Relaxed structures: amorphous Si0.8Sc0.2O1.63N0.18 on 4H-SiC

The learned potential PET-MAD made the insulator by melting and quenching. DFT then relaxed each cell, the stacks only partly.

A periodic stack with two interfaces, and hydrogen caps where the channel is cut (C120H24N8O74Sc8Si151), relaxed in r2SCAN:
385
Lattice="9.2284 5.328 0 -9.2284 5.328 0 0 0 45.2851" pbc="T T T"
Si -1.532 2.624 -0.002
Si 1.586 2.63 0.035
Si -4.592 2.676 0.001
Si 6.18 5.328 0.022
Si -1.551 7.93 0.008
Si -0.025 10.637 0.013
Si -4.56 7.939 0.06
C 0.03 1.761 0.616
C -1.557 4.41 0.592
C 1.552 4.416 0.594
C 4.635 4.419 0.583
C -4.623 4.46 0.589
C 0.014 7.087 0.609
C 3.102 7.092 0.629
C -1.529 9.728 0.632
C 1.54 9.763 0.568
C -3.073 1.774 0.657
C -6.13 7.1 0.661
C -3.053 7.07 0.707
Si -3.078 1.778 2.521
Si 0.006 1.775 2.516
Si -4.616 4.447 2.501
Si -1.547 4.434 2.498
Si 1.541 4.434 2.503
Si 4.619 4.438 2.501
Si -6.148 7.102 2.537
Si -3.069 7.095 2.545
Si 0.001 7.101 2.503
Si 3.082 7.1 2.51
Si -1.536 9.757 2.515
Si 1.537 9.767 2.499
C -1.538 0.888 3.142
C 1.538 0.888 3.142
C -6.152 3.552 3.142
C -3.076 3.552 3.142
C 0 3.552 3.142
C 3.076 3.552 3.142
C 6.152 3.552 3.142
C -4.614 6.216 3.142
C -1.538 6.216 3.142
C 1.538 6.216 3.142
C 4.614 6.216 3.142
C 0 8.88 3.142
Si -1.538 0.888 5.036
Si 1.538 0.888 5.036
Si -6.152 3.552 5.036
Si -3.076 3.552 5.036
Si 0 3.552 5.036
Si 3.076 3.552 5.036
Si 6.152 3.552 5.036
Si -4.614 6.216 5.036
Si -1.538 6.216 5.036
Si 1.538 6.216 5.036
Si 4.614 6.216 5.036
Si 0 8.88 5.036
C -3.076 1.776 5.666
C 0 1.776 5.666
C 3.076 1.776 5.666
C -7.69 4.44 5.666
C -4.614 4.44 5.666
C -1.538 4.44 5.666
C 1.538 4.44 5.666
C 4.614 4.44 5.666
C 7.69 4.44 5.666
C -3.076 7.104 5.666
C 0 7.104 5.666
C 3.076 7.104 5.666
Si -3.076 1.776 7.554
Si 0 1.776 7.554
Si 3.076 1.776 7.554
Si -7.69 4.44 7.554
Si -4.614 4.44 7.554
Si -1.538 4.44 7.554
Si 1.538 4.44 7.554
Si 4.614 4.44 7.554
Si 7.69 4.44 7.554
Si -3.076 7.104 7.554
Si 0 7.104 7.554
Si 3.076 7.104 7.554
C 0 0 8.178
C -4.614 2.664 8.178
C -1.538 2.664 8.178
C 1.538 2.664 8.178
C 4.614 2.664 8.178
C -6.152 5.328 8.178
C -3.076 5.328 8.178
C 0 5.328 8.178
C 3.076 5.328 8.178
C 6.152 5.328 8.178
C -1.538 7.992 8.178
C 1.538 7.992 8.178
Si 0 0 10.071
Si -4.614 2.664 10.071
Si -1.538 2.664 10.071
Si 1.538 2.664 10.071
Si 4.614 2.664 10.071
Si -6.152 5.328 10.071
Si -3.076 5.328 10.071
Si 0 5.328 10.071
Si 3.076 5.328 10.071
Si 6.152 5.328 10.071
Si -1.538 7.992 10.071
Si 1.538 7.992 10.071
C -3.076 1.776 10.702
C 0 1.776 10.702
C 3.076 1.776 10.702
C -7.69 4.44 10.702
C -4.614 4.44 10.702
C -1.538 4.44 10.702
C 1.538 4.44 10.702
C 4.614 4.44 10.702
C 7.69 4.44 10.702
C -3.076 7.104 10.702
C 0 7.104 10.702
C 3.076 7.104 10.702
H -3.076 1.776 11.772
H 0 1.776 11.772
H 3.076 1.776 11.772
H -7.69 4.44 11.772
H -4.614 4.44 11.772
H -1.538 4.44 11.772
H 1.538 4.44 11.772
H 4.614 4.44 11.772
H 7.69 4.44 11.772
H -3.076 7.104 11.772
H 0 7.104 11.772
H 3.076 7.104 11.772
H -3.076 1.776 15.632
H 0 1.776 15.632
H 3.076 1.776 15.632
H -7.69 4.44 15.632
H -4.614 4.44 15.632
H -1.538 4.44 15.632
H 1.538 4.44 15.632
H 4.614 4.44 15.632
H 7.69 4.44 15.632
H -3.076 7.104 15.632
H 0 7.104 15.632
H 3.076 7.104 15.632
C -3.076 1.776 16.702
C 0 1.776 16.702
C 3.076 1.776 16.702
C -7.69 4.44 16.702
C -4.614 4.44 16.702
C -1.538 4.44 16.702
C 1.538 4.44 16.702
C 4.614 4.44 16.702
C 7.69 4.44 16.702
C -3.076 7.104 16.702
C 0 7.104 16.702
C 3.076 7.104 16.702
Si 0 0 17.333
Si -4.614 2.664 17.333
Si -1.538 2.664 17.333
Si 1.538 2.664 17.333
Si 4.614 2.664 17.333
Si -6.152 5.328 17.333
Si -3.076 5.328 17.333
Si 0 5.328 17.333
Si 3.076 5.328 17.333
Si 6.152 5.328 17.333
Si -1.538 7.992 17.333
Si 1.538 7.992 17.333
C 0 0 19.227
C -4.614 2.664 19.227
C -1.538 2.664 19.227
C 1.538 2.664 19.227
C 4.614 2.664 19.227
C -6.152 5.328 19.227
C -3.076 5.328 19.227
C 0 5.328 19.227
C 3.076 5.328 19.227
C 6.152 5.328 19.227
C -1.538 7.992 19.227
C 1.538 7.992 19.227
Si -3.076 1.776 19.85
Si 0 1.776 19.85
Si 3.076 1.776 19.85
Si -7.69 4.44 19.85
Si -4.614 4.44 19.85
Si -1.538 4.44 19.85
Si 1.538 4.44 19.85
Si 4.614 4.44 19.85
Si 7.69 4.44 19.85
Si -3.076 7.104 19.85
Si 0 7.104 19.85
Si 3.076 7.104 19.85
C -3.076 1.776 21.738
C 0 1.776 21.738
C 3.076 1.776 21.738
C -7.69 4.44 21.738
C -4.614 4.44 21.738
C -1.538 4.44 21.738
C 1.538 4.44 21.738
C 4.614 4.44 21.738
C 7.69 4.44 21.738
C -3.076 7.104 21.738
C 0 7.104 21.738
C 3.076 7.104 21.738
Si -1.538 0.888 22.369
Si 1.538 0.888 22.369
Si -6.152 3.552 22.369
Si -3.076 3.552 22.369
Si 0 3.552 22.369
Si 3.076 3.552 22.369
Si 6.152 3.552 22.369
Si -4.614 6.216 22.369
Si -1.538 6.216 22.369
Si 1.538 6.216 22.369
Si 4.614 6.216 22.369
Si 0 8.88 22.369
C -1.538 0.888 24.262
C 1.538 0.888 24.262
C -6.152 3.552 24.262
C -3.076 3.552 24.262
C 0 3.552 24.262
C 3.076 3.552 24.262
C 6.152 3.552 24.262
C -4.614 6.216 24.262
C -1.538 6.216 24.262
C 1.538 6.216 24.262
C 4.614 6.216 24.262
C 0 8.88 24.262
Si -3.079 1.78 24.875
Si -0.01 1.786 24.893
Si -4.609 4.446 24.893
Si -1.538 4.444 24.872
Si 1.541 4.429 24.879
Si 4.611 4.445 24.907
Si 7.687 4.442 24.894
Si -7.7 4.452 24.94
Si -6.148 7.091 24.913
Si -3.075 7.104 24.86
Si -0.002 7.106 24.892
Si 3.06 7.102 24.899
C -3.103 1.802 26.746
C 1.54 4.404 26.748
C -3.077 7.126 26.701
C -0.048 1.83 26.785
C -4.593 4.449 26.773
C -1.538 4.479 26.754
C 4.59 4.463 26.833
C 7.663 4.46 26.776
C -6.143 7.074 26.832
C -0.02 7.112 26.783
C 3.016 7.107 26.794
C -7.734 4.492 26.9
Si 0.022 5.322 27.344
Si 4.57 7.99 27.344
Si 1.531 2.622 27.403
Si -1.606 2.747 27.364
Si 3.025 5.322 27.419
Si -3.046 5.389 27.39
Si 6.131 5.37 27.404
Si -4.592 7.988 27.37
Si -1.561 8.013 27.371
Si -0.108 0.087 27.469
Si -6.11 5.283 27.501
Si 1.472 8.02 27.459
O -0.493 0.414 29.043
O 1.54 2.43 29.024
O 0.189 5.206 28.966
O 6.189 5.608 29.025
O -4.342 7.881 28.977
O -1.706 8.007 29.007
O 4.439 7.977 28.959
O -1.87 2.86 29.082
O -5.893 5.021 29.129
O 2.82 5.24 29.068
N -2.812 5.582 29.104
O 1.31 8.021 29.078
Si -2.991 7.249 29.691
Si 7.404 6.375 29.816
Si -5.247 3.78 30.036
Si 1.469 5.179 29.964
Si -2.403 4.273 30.183
Si 1.684 2.333 30.641
Si 1.365 8.018 30.726
O -3.868 4.011 30.863
O 3.21 1.992 31.035
O 1.322 3.922 31.013
O 2.868 8.559 31.048
O 1.296 6.369 31.054
O -1.311 4.717 31.233
N -3.276 7.682 31.309
O 0.749 1.324 31.421
N -1.956 1.431 31.358
O 0.252 8.724 31.569
Si 4.333 2.866 31.794
O 3.706 4.274 32.225
Si -0.646 1.404 32.352
Sc 0.066 5.057 32.638
Si -2.889 7.49 33
O -0.326 2.899 33.126
O -2.534 5.936 33.424
O -4.503 7.696 33.361
O 8.557 5.649 33.538
Sc 0.159 9.102 33.569
O 0.753 6.843 33.74
O -1.985 8.522 33.789
Sc 3.258 3.819 34.154
O -7.404 4.537 34.225
O -5.041 5.385 34.334
N 2.036 2.039 34.429
Si -3.48 5.193 34.539
Si 0.543 2.828 34.569
N 1.049 4.474 34.552
O -2.943 3.671 34.704
Si -6.606 5.792 34.781
Si 1.381 6.075 35.038
O 4.877 4.307 35.246
O 3.061 6.051 35.258
O -0.71 2.441 35.618
Sc 6.955 4.469 35.57
Si -2.336 2.568 35.73
O -0.346 9.096 35.739
N 5.98 6.531 35.885
O -3.061 5.904 35.967
Si 4.499 5.692 36.063
O -6.516 5.877 36.445
O 0.735 6.726 36.384
Si 0.455 8.268 36.849
O 1.944 8.868 37.226
O -2.338 3.64 37.282
Si -3.277 5.07 37.303
O -4.675 4.285 37.368
O 6.446 4.09 37.465
Si -6.235 4.725 37.513
O 4.127 5.193 37.595
O -0.479 8.31 38.203
Si 5.23 4.313 38.472
O -2.729 5.956 38.522
O -0.377 3.04 38.712
Si -1.94 3.035 38.832
O -2.736 1.699 38.981
O 1.417 4.889 39.071
O -6.157 5.257 39.076
O 1.896 2.177 39.202
O 4.782 2.846 39.193
O -8.629 5.059 39.26
O 1.469 7.602 39.48
Si 0.3 8.794 39.534
Si 0.932 3.415 39.571
Si -7.425 6.004 39.744
O 5.375 5.062 39.918
Si -2.224 5.67 40.046
Si 0.993 6.157 39.998
O -2.425 4.017 40.08
O -0.661 6.055 40.228
Si 6.189 6.347 40.47
Si -4.235 7.748 40.731
O 0.687 3.457 41.143
O -0.092 8.754 41.089
N -3.411 6.197 41.178
O 5.053 7.315 41.223
N 7.588 6.208 41.313
O -7.53 6.01 41.433
O 1.811 6.021 41.397
O 3.526 2.303 41.508
O -6.092 3.678 41.686
O -3.246 8.496 41.77
Sc -4.164 3.948 41.939
Sc 3.316 7.064 42.347
Sc 1.194 9.429 42.351
Si 2.6 1.518 42.566
Sc 1.364 4.496 42.632
Si -3.07 7.178 42.847
Si 7.64 6.19 42.918
O 1.797 2.567 43.59
O 3.052 5.369 43.629
O 9.053 5.37 43.609
O -3.139 5.501 43.591
O -6.305 5.582 43.592
O 1.654 7.958 43.646
O -1.487 2.36 43.664
O -4.579 2.772 43.663
O -0.059 5.212 43.672
O 6.384 5.44 43.698
O -4.455 7.646 43.746
O -1.738 7.728 43.675
Si -3.075 5.337 45.254
Si -0.021 5.305 45.271
Si 3.101 5.324 45.264
Si -6.155 5.362 45.278
Si 1.564 7.952 45.273

A periodic stack with two interfaces, and hydrogen caps where the channel is cut (C120H24N8O74Sc8Si151), relaxed in r2SCAN:
385
Lattice="9.2284 5.328 0 -9.2284 5.328 0 0 0 46.6701" pbc="T T T"
Si 1.477 2.65 0.032
Si -0.038 10.627 -0.003
Si -1.589 2.645 0.065
Si 3.079 5.321 0.075
Si 4.578 7.958 0.064
Si 6.153 5.311 0.17
C -4.636 4.44 0.539
C -3.107 7.098 0.54
C 1.529 9.762 0.542
C -0.052 1.748 0.633
C 3.045 1.759 0.569
C -1.55 4.426 0.607
C 1.513 4.432 0.639
C -0.042 7.103 0.586
C 4.614 4.427 0.672
C 3.05 7.104 0.672
C 6.127 7.095 0.708
C -1.547 9.754 0.696
Si -0.012 1.768 2.521
Si -7.687 4.439 2.472
Si -4.622 4.445 2.474
Si -1.538 4.438 2.507
Si 1.531 4.44 2.517
Si 4.615 4.434 2.541
Si -6.156 7.095 2.483
Si -3.081 7.1 2.474
Si -0.008 7.103 2.49
Si 3.069 7.108 2.528
Si -1.536 9.761 2.549
Si 6.149 7.104 2.563
C -1.538 0.888 3.142
C 1.538 0.888 3.142
C -6.152 3.552 3.142
C -3.076 3.552 3.142
C 0 3.552 3.142
C 3.076 3.552 3.142
C 6.152 3.552 3.142
C -4.614 6.216 3.142
C -1.538 6.216 3.142
C 1.538 6.216 3.142
C 4.614 6.216 3.142
C 0 8.88 3.142
Si -1.538 0.888 5.036
Si 1.538 0.888 5.036
Si -6.152 3.552 5.036
Si -3.076 3.552 5.036
Si 0 3.552 5.036
Si 3.076 3.552 5.036
Si 6.152 3.552 5.036
Si -4.614 6.216 5.036
Si -1.538 6.216 5.036
Si 1.538 6.216 5.036
Si 4.614 6.216 5.036
Si 0 8.88 5.036
C -3.076 1.776 5.666
C 0 1.776 5.666
C 3.076 1.776 5.666
C -7.69 4.44 5.666
C -4.614 4.44 5.666
C -1.538 4.44 5.666
C 1.538 4.44 5.666
C 4.614 4.44 5.666
C 7.69 4.44 5.666
C -3.076 7.104 5.666
C 0 7.104 5.666
C 3.076 7.104 5.666
Si -3.076 1.776 7.554
Si 0 1.776 7.554
Si 3.076 1.776 7.554
Si -7.69 4.44 7.554
Si -4.614 4.44 7.554
Si -1.538 4.44 7.554
Si 1.538 4.44 7.554
Si 4.614 4.44 7.554
Si 7.69 4.44 7.554
Si -3.076 7.104 7.554
Si 0 7.104 7.554
Si 3.076 7.104 7.554
C 0 0 8.178
C -4.614 2.664 8.178
C -1.538 2.664 8.178
C 1.538 2.664 8.178
C 4.614 2.664 8.178
C -6.152 5.328 8.178
C -3.076 5.328 8.178
C 0 5.328 8.178
C 3.076 5.328 8.178
C 6.152 5.328 8.178
C -1.538 7.992 8.178
C 1.538 7.992 8.178
Si 0 0 10.071
Si -4.614 2.664 10.071
Si -1.538 2.664 10.071
Si 1.538 2.664 10.071
Si 4.614 2.664 10.071
Si -6.152 5.328 10.071
Si -3.076 5.328 10.071
Si 0 5.328 10.071
Si 3.076 5.328 10.071
Si 6.152 5.328 10.071
Si -1.538 7.992 10.071
Si 1.538 7.992 10.071
C -3.076 1.776 10.702
C 0 1.776 10.702
C 3.076 1.776 10.702
C -7.69 4.44 10.702
C -4.614 4.44 10.702
C -1.538 4.44 10.702
C 1.538 4.44 10.702
C 4.614 4.44 10.702
C 7.69 4.44 10.702
C -3.076 7.104 10.702
C 0 7.104 10.702
C 3.076 7.104 10.702
H -3.076 1.776 11.772
H 0 1.776 11.772
H 3.076 1.776 11.772
H -7.69 4.44 11.772
H -4.614 4.44 11.772
H -1.538 4.44 11.772
H 1.538 4.44 11.772
H 4.614 4.44 11.772
H 7.69 4.44 11.772
H -3.076 7.104 11.772
H 0 7.104 11.772
H 3.076 7.104 11.772
H -3.076 1.776 15.632
H 0 1.776 15.632
H 3.076 1.776 15.632
H -7.69 4.44 15.632
H -4.614 4.44 15.632
H -1.538 4.44 15.632
H 1.538 4.44 15.632
H 4.614 4.44 15.632
H 7.69 4.44 15.632
H -3.076 7.104 15.632
H 0 7.104 15.632
H 3.076 7.104 15.632
C -3.076 1.776 16.702
C 0 1.776 16.702
C 3.076 1.776 16.702
C -7.69 4.44 16.702
C -4.614 4.44 16.702
C -1.538 4.44 16.702
C 1.538 4.44 16.702
C 4.614 4.44 16.702
C 7.69 4.44 16.702
C -3.076 7.104 16.702
C 0 7.104 16.702
C 3.076 7.104 16.702
Si 0 0 17.333
Si -4.614 2.664 17.333
Si -1.538 2.664 17.333
Si 1.538 2.664 17.333
Si 4.614 2.664 17.333
Si -6.152 5.328 17.333
Si -3.076 5.328 17.333
Si 0 5.328 17.333
Si 3.076 5.328 17.333
Si 6.152 5.328 17.333
Si -1.538 7.992 17.333
Si 1.538 7.992 17.333
C 0 0 19.227
C -4.614 2.664 19.227
C -1.538 2.664 19.227
C 1.538 2.664 19.227
C 4.614 2.664 19.227
C -6.152 5.328 19.227
C -3.076 5.328 19.227
C 0 5.328 19.227
C 3.076 5.328 19.227
C 6.152 5.328 19.227
C -1.538 7.992 19.227
C 1.538 7.992 19.227
Si -3.076 1.776 19.85
Si 0 1.776 19.85
Si 3.076 1.776 19.85
Si -7.69 4.44 19.85
Si -4.614 4.44 19.85
Si -1.538 4.44 19.85
Si 1.538 4.44 19.85
Si 4.614 4.44 19.85
Si 7.69 4.44 19.85
Si -3.076 7.104 19.85
Si 0 7.104 19.85
Si 3.076 7.104 19.85
C -3.076 1.776 21.738
C 0 1.776 21.738
C 3.076 1.776 21.738
C -7.69 4.44 21.738
C -4.614 4.44 21.738
C -1.538 4.44 21.738
C 1.538 4.44 21.738
C 4.614 4.44 21.738
C 7.69 4.44 21.738
C -3.076 7.104 21.738
C 0 7.104 21.738
C 3.076 7.104 21.738
Si -1.538 0.888 22.369
Si 1.538 0.888 22.369
Si -6.152 3.552 22.369
Si -3.076 3.552 22.369
Si 0 3.552 22.369
Si 3.076 3.552 22.369
Si 6.152 3.552 22.369
Si -4.614 6.216 22.369
Si -1.538 6.216 22.369
Si 1.538 6.216 22.369
Si 4.614 6.216 22.369
Si 0 8.88 22.369
C -1.538 0.888 24.262
C 1.538 0.888 24.262
C -6.152 3.552 24.262
C -3.076 3.552 24.262
C 0 3.552 24.262
C 3.076 3.552 24.262
C 6.152 3.552 24.262
C -4.614 6.216 24.262
C -1.538 6.216 24.262
C 1.538 6.216 24.262
C 4.614 6.216 24.262
C 0 8.88 24.262
Si -1.536 9.762 24.838
Si -3.06 1.784 24.893
Si 0.006 1.78 24.861
Si -7.681 4.436 24.869
Si -4.613 4.433 24.901
Si -1.542 4.446 24.899
Si 1.546 4.444 24.921
Si 4.612 4.443 24.916
Si -6.149 7.103 24.894
Si -3.078 7.098 24.923
Si 0 7.107 24.89
Si 3.076 7.108 24.895
C 0.036 1.791 26.736
C -7.666 4.445 26.731
C -1.521 9.765 26.677
C -3.007 1.802 26.799
C -4.601 4.416 26.794
C -1.531 4.467 26.799
C 4.622 4.465 26.84
C -6.13 7.101 26.777
C 0.005 7.122 26.776
C 3.083 7.125 26.768
C 1.559 4.452 26.882
C -3.077 7.093 26.86
Si -9.193 5.328 27.245
Si 6.202 5.339 27.334
Si 1.575 2.633 27.375
Si -1.447 2.708 27.406
Si -6.142 5.304 27.407
Si -0.004 5.375 27.412
Si -1.528 8.012 27.368
Si 1.542 8.022 27.428
Si 4.643 7.963 27.393
Si 4.605 2.673 27.488
Si -3.097 5.293 27.473
Si 3.1 5.4 27.488
O 9.121 5.293 28.884
O -1.083 2.871 29.043
O -6.155 5.314 29.015
O 6.463 5.274 28.966
O -0.072 5.458 29.04
O 4.734 7.719 29.007
O 1.474 8.071 29.019
O -1.522 8.299 29.022
O 1.519 2.452 29.089
O 4.446 2.633 29.1
O -3.195 5.113 29.101
O 3.137 5.648 29.131
Si 7.81 4.541 29.477
Si 0.202 2.762 30.017
Si 3.955 6.753 30.065
Sc -5.91 6.775 30.251
Si -0.194 5.485 30.643
Si -3.208 5.085 30.734
O 0.834 4.099 30.975
O 4.94 5.788 31
Sc 1.379 8.453 30.954
O -1.645 4.979 31.126
O -1.17 9.967 31.055
O -0.18 1.803 31.203
O -4.048 6.416 31.191
N 3.236 7.752 31.232
N 0.311 6.729 31.524
O -3.852 3.899 31.609
O -7.768 5.168 31.556
O 3.207 2.955 31.681
Si -0.071 0.313 31.823
Sc -3.619 8.325 31.837
Si 2.155 4.01 32.275
Si -5.044 3.14 32.422
O 2.98 5.346 32.64
Si 4.571 5.729 32.595
O -1.973 7.844 32.553
Si -0.444 7.334 32.907
O 0.574 8.576 33.11
O 5.518 4.569 33.205
O -0.518 0.311 33.331
O 4.91 7.186 33.269
O 1.326 3.679 33.582
O -5.668 3.923 33.689
O 2.019 1.256 34.139
Sc -7.665 4.721 34.075
O -0.577 6.463 34.267
Sc 7.36 4.738 34.537
Si 1.364 2.557 34.773
O -0.189 2.517 35.219
Sc -4.263 2.792 35.439
O 6.713 6.473 35.403
O -2.073 8.359 35.399
Si -1.315 6.974 35.644
O 0.194 10.045 35.628
O 3.501 7.066 35.913
O 2.252 2.955 36.085
O -2.35 5.809 36.068
Si -1.365 2.001 36.183
O -2.283 3.281 36.59
O -0.17 7.097 36.794
N -4.541 4.33 36.967
Si -2.895 4.738 37.14
Si -8.807 5.256 37.152
O -0.665 1.153 37.381
Si 2.633 2.094 37.412
N -7.207 5.795 37.352
Si 3.269 6.709 37.46
O 2.785 5.185 37.624
O -5.079 6.874 37.684
Si -5.605 5.294 37.881
O 2.069 7.647 38.074
Si 0.446 7.82 38.102
O 4.764 6.821 38.158
O 0.088 9.383 38.19
O 2.224 2.926 38.743
O 0.407 4.708 38.7
N -2.304 5.118 38.697
Si 2.004 4.51 38.864
Si -0.768 5.571 39.367
O -0.267 7.104 39.397
O -5.735 4.904 39.47
Si 5.263 7.049 39.705
O -2.627 2.641 39.785
Si -2.576 4.231 40.15
O 2.498 5.218 40.224
N 3.868 7.763 40.453
N 5.197 5.655 40.712
Si -5.365 4.082 40.827
O -1.224 4.909 40.844
O -3.797 4.534 41.147
Si 3.501 6.189 41.081
O -6.142 4.497 42.194
Si 6.024 5.225 42.176
O 2.858 6.38 42.496
N 7.521 4.661 42.636
O 4.925 4.162 42.788
O -5.135 6.847 42.912
O 5.924 6.774 42.937
O 1.519 1.094 43.001
O -0.14 3.288 42.969
O 2.486 3.547 43.183
Si -6.266 5.713 43.262
Si 1.189 2.596 43.5
Si 4.031 3.055 43.478
Sc -1.453 4.445 43.83
Sc 1.809 6.092 44.035
Si -1.429 9.763 44.205
Si 6.04 6.995 44.49
O -6.153 5.304 44.859
O -1.882 2.593 45.026
O 4.468 2.851 45.031
O -2.884 5.211 44.956
O 8.984 5.213 45.031
O -0.015 5.282 44.976
O 1.548 7.776 45.015
O -1.627 8.335 45.004
O 1.223 2.566 45.121
O 6.352 5.467 45.141
O 4.745 7.719 45.106
O 3.137 5.313 45.154
Si -6.174 5.318 46.514
Si 4.566 2.684 46.635
Si -3.077 5.311 46.563
Si -1.572 8.022 46.638
Si 1.522 7.959 46.61
Si -0.017 5.322 46.654
